Relaxed structures: Fm-3m BaF2(110) on Pnnm PtO2(010)

1 cell of BaF2(110) on 2 of PtO2(010), with [1-10] along [100]; the film is strained by +3.4% and +2.5% in the plane and −2.5% along its normal. The learned potential PET-MAD placed the film on the substrate, for up to three pairs of terminations. DFT then relaxed up to 6 Å on each side of the interface, with the rest of the substrate held and the rest of the film rigid, and the same atoms of each slab alone.

The interface (9 Ba, 18 F, 40 O and 20 Pt atoms), relaxed in r2SCAN+rVV10:
87
Lattice="0 4.5014 0 -6.3087 0 0 0 0 56" pbc="T T F"
O -3.156 2.664 7.126
O -0.002 2.664 7.126
Pt -4.734 2.214 8.215
Pt -1.58 2.214 8.215
O -3.157 1.612 9.298
O -0.003 1.612 9.298
O -4.733 3.913 9.263
O -1.579 3.913 9.263
Pt -3.156 0.003 10.429
Pt -0.002 0.003 10.429
O -4.733 0.632 11.511
O -1.579 0.632 11.511
O -3.155 2.891 11.597
O 0 2.891 11.597
Pt -4.731 2.251 12.674
Pt -1.577 2.251 12.674
O -3.154 1.621 13.759
O 0 1.621 13.759
O -4.731 3.872 13.852
O -1.577 3.872 13.852
Pt -3.154 0 14.937
Pt 0 0 14.937
O -4.731 0.629 16.021
O -1.577 0.629 16.021
O -3.154 2.88 16.114
O 0 2.88 16.114
Pt -4.731 2.251 17.199
Pt -1.577 2.251 17.199
O -3.154 1.621 18.284
O 0 1.621 18.284
O -4.731 3.872 18.377
O -1.577 3.872 18.377
Pt -3.154 0 19.462
Pt 0 0 19.462
O -4.731 0.629 20.546
O -1.577 0.629 20.546
O -3.154 2.88 20.639
O 0 2.88 20.639
Pt -4.731 2.251 21.724
Pt -1.577 2.251 21.724
O -3.154 1.621 22.809
O 0 1.621 22.809
O -4.731 3.872 22.902
O -1.577 3.872 22.902
Pt -3.154 0.002 23.978
Pt 0 0.002 23.977
O -4.732 0.645 25.045
O -1.576 0.646 25.045
O -6.307 2.897 25.157
O -3.152 2.895 25.155
Pt -4.728 2.267 26.229
Pt -1.576 2.267 26.229
O -6.306 1.657 27.35
O -3.152 1.652 27.353
O -4.718 3.879 27.377
O -1.579 3.883 27.374
Pt -6.303 4.459 28.463
Pt -3.146 4.465 28.484
O -4.734 0.367 29.574
O -1.561 0.362 29.578
F -4.731 3.044 31.996
F -1.275 3.047 31.992
Ba -6.166 0.812 32.079
Ba -3.007 3.046 33.983
F -4.548 0.795 34.072
F -1.473 0.795 34.078
Ba -6.159 0.792 36.201
F -4.613 3.043 36.171
F -1.394 3.044 36.171
F -4.552 0.791 38.303
F -1.456 0.793 38.303
Ba -3.004 3.043 38.303
Ba -6.158 0.792 40.425
F -4.61 3.044 40.425
F -1.398 3.041 40.425
F -4.552 0.791 42.547
F -1.456 0.793 42.547
Ba -3.004 3.043 42.547
Ba -6.157 0.793 44.658
F -4.603 3.041 44.694
F -1.398 3.04 44.692
F -4.561 0.787 46.805
F -1.446 0.788 46.808
Ba -3.002 3.038 46.899
Ba -6.156 0.784 48.794
F -4.731 3.035 48.874
F -1.259 3.034 48.866

The strained slab of Fm-3m BaF2(110) alone (9 Ba and 18 F atoms), relaxed in r2SCAN+rVV10:
27
Lattice="0 4.5014 0 -6.3087 0 0 0 0 30.24" pbc="T T F"
F -4.692 3.035 6.662
F -1.207 3.037 6.714
Ba -6.134 0.789 6.761
F -4.54 0.786 8.748
F -1.434 0.791 8.747
Ba -2.984 3.041 8.653
Ba -6.148 0.788 10.898
F -4.596 3.039 10.86
F -1.389 3.042 10.866
F -4.548 0.788 13.007
F -1.451 0.791 13.007
Ba -2.999 3.041 13.007
Ba -6.153 0.79 15.129
F -4.605 3.042 15.129
F -1.393 3.039 15.129
F -4.548 0.788 17.251
F -1.451 0.791 17.251
Ba -2.999 3.041 17.251
Ba -6.153 0.791 19.362
F -4.598 3.038 19.398
F -1.393 3.038 19.395
F -4.556 0.785 21.509
F -1.442 0.786 21.512
Ba -2.998 3.036 21.602
Ba -6.151 0.782 23.498
F -4.726 3.033 23.578
F -1.254 3.032 23.57
